Relaxed surfaces of La2HfO5 (C2/c)

Miller indices refer to the conventional cell with roughly a = 13.5 Å, b = 5.8 Å, c = 5.8 Å, beta = 87.7°. A slab's termination, or an adsorbate's site, needn't be the most stable one. Unless it was free, the lattice is the bulk crystal's, which may come from another functional.

A (311) slab (8 Hf, 16 La and 40 O atoms), relaxed in r2SCAN:
64
Lattice="8.2175 0 0 1.8688 8.9897 0 0 0 27.9828" pbc="T T F"
O 5.105 0.567 8.217
O 6.988 6.363 8.367
O 0.656 0.946 8.475
O 4.592 3.239 8.573
O 2.805 6.214 9.105
La 3.043 1.749 9.157
La 6.69 1.867 9.272
La 5.065 5.258 9.286
La 8.871 5.297 9.343
O 4.75 8.189 9.309
Hf 6.818 8.026 9.419
Hf 2.729 8.23 9.423
O 7.055 4.04 9.913
O 8.885 8.054 9.893
O 4.644 0.764 10.824
O 1.653 2.926 10.817
O 6.357 6.745 11.176
O 1.083 0.015 11.268
O 9.036 5.627 11.564
O 4.769 3.724 11.654
O 7.071 1.921 11.897
Hf 0.887 1.781 12.377
La 6.967 4.675 12.383
La 9.132 7.852 12.422
Hf 5.063 1.828 12.483
La 2.729 4.563 12.53
La 4.969 8.035 12.573
O 2.978 1.713 13.001
O 3.038 6.812 13
O 7.261 8.986 13.499
O 8.84 3.439 13.62
O 0.324 0.473 13.924
O 5.65 5.788 14.058
O 5.351 2.822 14.362
O 8.799 6.264 14.484
O 2.996 4.547 14.982
O 4.804 8.438 14.983
La 2.874 7.215 15.409
La 3.245 1.697 15.452
Hf 9.128 4.432 15.5
La 7.224 1.585 15.6
Hf 5.086 4.479 15.606
La 6.928 7.398 15.561
O 7.12 4.339 16.086
O 1.204 2.536 16.329
O 5.155 0.634 16.419
O 4.89 6.245 16.715
O 9.703 8.505 16.807
O 4.321 3.334 17.166
O 1.329 5.497 17.159
O 7.136 2.22 18.07
O 7.175 7.196 18.089
La 5.32 0.964 18.64
Hf 5.114 7.02 18.559
Hf 9.242 7.224 18.564
La 0.909 1.002 18.697
La 7.501 4.393 18.711
O 3.093 7.061 18.673
La 2.931 4.511 18.826
O 3.168 0.046 18.878
O 1.381 3.021 19.41
O 5.317 5.315 19.508
O 9.072 8.887 19.616
O 9.087 5.693 19.766

A (311) slab (8 Hf, 16 La and 40 O atoms), relaxed in r2SCAN with the first 26 atoms held:
64
Lattice="8.2175 0 0 1.8688 8.9897 0 0 0 27.6778" pbc="T T F"
O 4.71 3.616 11.552
O 8.963 5.639 11.756
O 7.089 1.902 11.991
La 7.006 4.593 12.409
La 9.172 7.846 12.411
Hf 0.93 1.765 12.456
Hf 5.039 1.765 12.456
La 2.776 4.674 12.5
La 4.941 7.928 12.503
O 2.989 1.629 12.92
O 2.984 6.882 13.155
O 7.238 8.904 13.36
O 8.894 3.434 13.715
O 0.377 0.502 14.02
O 5.597 5.758 13.962
O 5.297 2.826 14.267
O 8.822 6.346 14.623
O 4.858 8.368 14.827
O 2.984 4.632 15.063
La 3.198 1.586 15.483
Hf 0.934 4.495 15.527
Hf 5.043 4.495 15.527
La 2.902 7.323 15.48
La 7.185 1.667 15.574
La 6.888 7.404 15.571
O 7.102 4.358 15.991
O 5.214 0.423 8.191
O 5.165 3.034 8.431
O 2.571 3.98 8.451
O 7.056 6.233 8.463
O 0.792 0.882 8.604
La 3.179 1.869 8.809
La 6.849 1.774 9.287
La 5.057 5.063 9.272
O 4.816 8.068 9.272
La 9.082 5.091 9.414
Hf 6.876 7.921 9.428
Hf 2.865 8.173 9.601
O 8.978 8.021 9.948
O 7.132 4.016 10.126
O 3.041 6.194 10.269
O 4.69 0.714 10.819
O 1.545 3.02 11.08
O 6.381 6.706 11.285
O 1.116 0.02 11.398
O 5.168 0.597 16.475
O 1.304 2.665 16.647
O 4.857 6.237 16.84
O 9.761 8.603 17.035
O 4.431 3.292 17.203
O 9.314 5.546 17.431
O 7.046 2.235 18.095
O 7.143 7.235 18.385
La 7.268 4.425 18.491
Hf 9.273 7.415 18.478
La 2.959 4.387 18.577
Hf 5.003 7.028 18.648
O 2.965 0.089 18.73
La 5.223 0.971 18.677
La 0.834 1.325 18.873
O 2.952 6.839 18.968
O 1.023 3.504 19.538
O 5.266 5.295 19.533
O 9.091 8.933 19.715

A (31-1) slab (8 Hf, 16 La and 40 O atoms), relaxed in r2SCAN:
64
Lattice="8.2175 0 0 -2.2518 9.2484 0 0 0 27.0355" pbc="T T F"
O 4.786 4.899 8.008
O 3.046 8.739 8.114
O 0.805 1.236 8.192
O 0.563 7.186 8.158
La 2.894 6.472 8.634
La -1.246 6.067 8.904
La 3.084 0.063 8.961
O 3.033 2.629 9.113
O 7.094 3.435 9.123
La 7.135 0.182 9.245
Hf 0.941 2.956 9.158
Hf 4.913 3.375 9.201
O 4.953 7.155 9.644
O 1.469 4.854 9.814
O 5.336 1.546 10.314
O -0.884 8.541 10.447
O 0.706 2.127 10.933
O 4.714 4.328 10.891
O 2.295 8.008 10.866
O -1.125 5.721 11.143
La 7.001 3.469 11.905
O 4.859 9.18 11.94
Hf 5.025 0.424 12.013
La 2.782 3.406 11.999
La 5.068 6.653 12.001
Hf 0.959 0.352 12.109
La 0.812 6.575 12.088
O 2.992 0.886 12.255
O 0.784 4.269 12.768
O 3.149 5.769 13.131
O 5.593 2.08 13.204
O -1.062 7.897 13.249
O 6.354 5.125 13.831
O 2.54 8.556 13.786
O 0.58 1.435 13.905
O 2.946 2.936 14.267
O 0.738 6.319 14.78
La 2.918 0.63 14.948
Hf 2.771 6.852 14.927
La 6.879 0.552 15.035
La 0.948 3.799 15.037
Hf -1.296 6.781 15.023
La 4.946 3.735 15.13
O 4.836 7.273 15.095
O 4.854 1.484 15.892
O 7.233 2.877 16.144
O 3.024 5.078 16.103
O -0.818 8.445 16.17
O 2.362 7.912 16.589
O 6.611 5.659 16.721
O 2.261 2.351 17.222
O 6.994 0.049 17.391
Hf 7.034 3.829 17.835
La 4.813 7.022 17.791
O 4.853 3.77 17.913
Hf 2.789 4.248 17.878
O 0.697 4.575 17.922
La 4.976 1.138 18.131
La 0.645 7.141 18.074
La 0.836 0.732 18.401
O 2.925 5.969 18.844
O 3.167 0.018 18.877
O -1.569 7.714 18.921
O 7.161 2.306 19.027

A (001) slab (8 Hf, 16 La and 40 O atoms), relaxed in r2SCAN with the first 26 atoms held:
64
Lattice="7.3253 0 0 2.7206 10.6639 0 0 0 27.2574" pbc="T T F"
O 4.185 4.069 11.939
O 9.208 9.401 11.939
La 6.852 4.446 12.051
La 4.549 9.778 12.051
Hf 2.619 2.712 12.177
Hf 7.642 8.044 12.177
La 5.711 0.979 12.302
La 3.409 6.311 12.302
O 1.053 1.356 12.415
O 6.075 6.687 12.415
O 1.643 4.066 13.461
O 6.666 9.398 13.461
O 6.284 2.854 13.629
O 3.982 8.186 13.629
O 3.561 1.732 13.796
O 8.584 7.064 13.796
O 5.939 0.303 14.843
O 3.637 5.634 14.843
La 0.717 1.985 14.955
La 5.74 7.317 14.955
Hf 3.877 0.093 15.081
Hf 1.575 5.425 15.081
La 4.736 3.532 15.207
La 2.434 8.864 15.207
O 6.839 5.215 15.319
O 4.536 10.547 15.319
O 8.088 3.852 7.968
O 3.277 1.934 8.437
O 7.945 7.137 8.362
O 5.692 0.018 8.867
La 0.699 1.937 9.036
O 3.266 5.682 8.996
Hf 8.551 5.366 9.128
La 5.626 7.277 9.22
O 4.548 10.235 9.162
Hf 3.733 0.253 9.311
La 9.362 8.678 9.446
La 4.414 3.689 9.464
O 6.375 5.256 9.756
O 6.262 2.516 10.543
O 6.783 8.978 10.501
O 1.716 3.667 10.563
O 3.984 7.933 10.688
O 8.619 6.643 11
O 3.578 1.203 11.063
O 2.024 3.687 16.19
O 6.914 9.089 16.261
O 6.53 2.716 16.617
O 4.163 7.938 16.644
O 3.83 1.406 16.745
O 8.787 6.694 16.719
O 9.491 9.672 17.498
La 6.986 4.822 17.823
La 4.893 9.901 17.763
Hf 2.633 2.922 17.91
La 5.931 0.952 18.009
O 4.411 3.992 18.013
La 3.394 6.324 18.218
Hf 7.891 8.264 18.154
O 1.353 1.389 18.258
O 6.304 6.949 18.291
O 1.691 4.376 18.824
O 7.043 9.932 18.884
O 1.943 7.53 19.338

A (111) slab (6 Hf, 12 La and 30 O atoms), relaxed in r2SCAN:
48
Lattice="7.3253 0 0 2.5172 7.8224 0 0 0 27.2906" pbc="T T F"
O 3.935 6.266 7.995
La 1.872 4.963 8.431
La 0.634 0.593 8.522
O 8.674 7.115 8.571
O 2.201 2.542 8.73
O 6.696 4.967 8.952
Hf 5.152 5.994 9.543
O 3.407 0.129 9.617
O 5.9 1.832 9.63
Hf 3.905 2.103 9.752
O 4.182 4.181 10.125
O 3.345 7.336 10.591
O 8.771 5.011 10.682
La 8.104 7.266 10.874
La 6.858 3.587 11.006
O 5.984 5.953 11.588
O 3.855 1.904 11.771
La 2.955 4.357 12.317
O 1.182 2.727 12.398
La 1.711 0.489 12.493
O 6.369 0.681 12.844
O 5.772 3.636 13.306
Hf 4.814 1.786 13.645
O 8.144 5.362 13.584
Hf 6.072 5.697 13.645
O 4 6.031 13.706
O 6.373 7.757 13.984
O 3.258 2.89 14.447
La 7.917 3.083 14.797
O 1.121 0.844 14.893
La 9.19 7.037 14.974
O 5.773 1.667 15.52
O 6.161 5.44 15.703
La 5.287 7.806 16.285
La 4.04 4.128 16.416
O 3.374 6.383 16.609
O 1.475 4.057 16.7
O 7.963 7.212 17.166
Hf 5.722 1.468 17.539
O 3.728 1.739 17.661
O 6.221 3.442 17.673
Hf 6.993 5.4 17.747
O 5.449 6.426 18.339
O 7.427 1.03 18.56
O 3.47 4.279 18.72
La 1.669 2.979 18.769
La 2.947 6.43 18.86
O 8.21 5.127 19.296
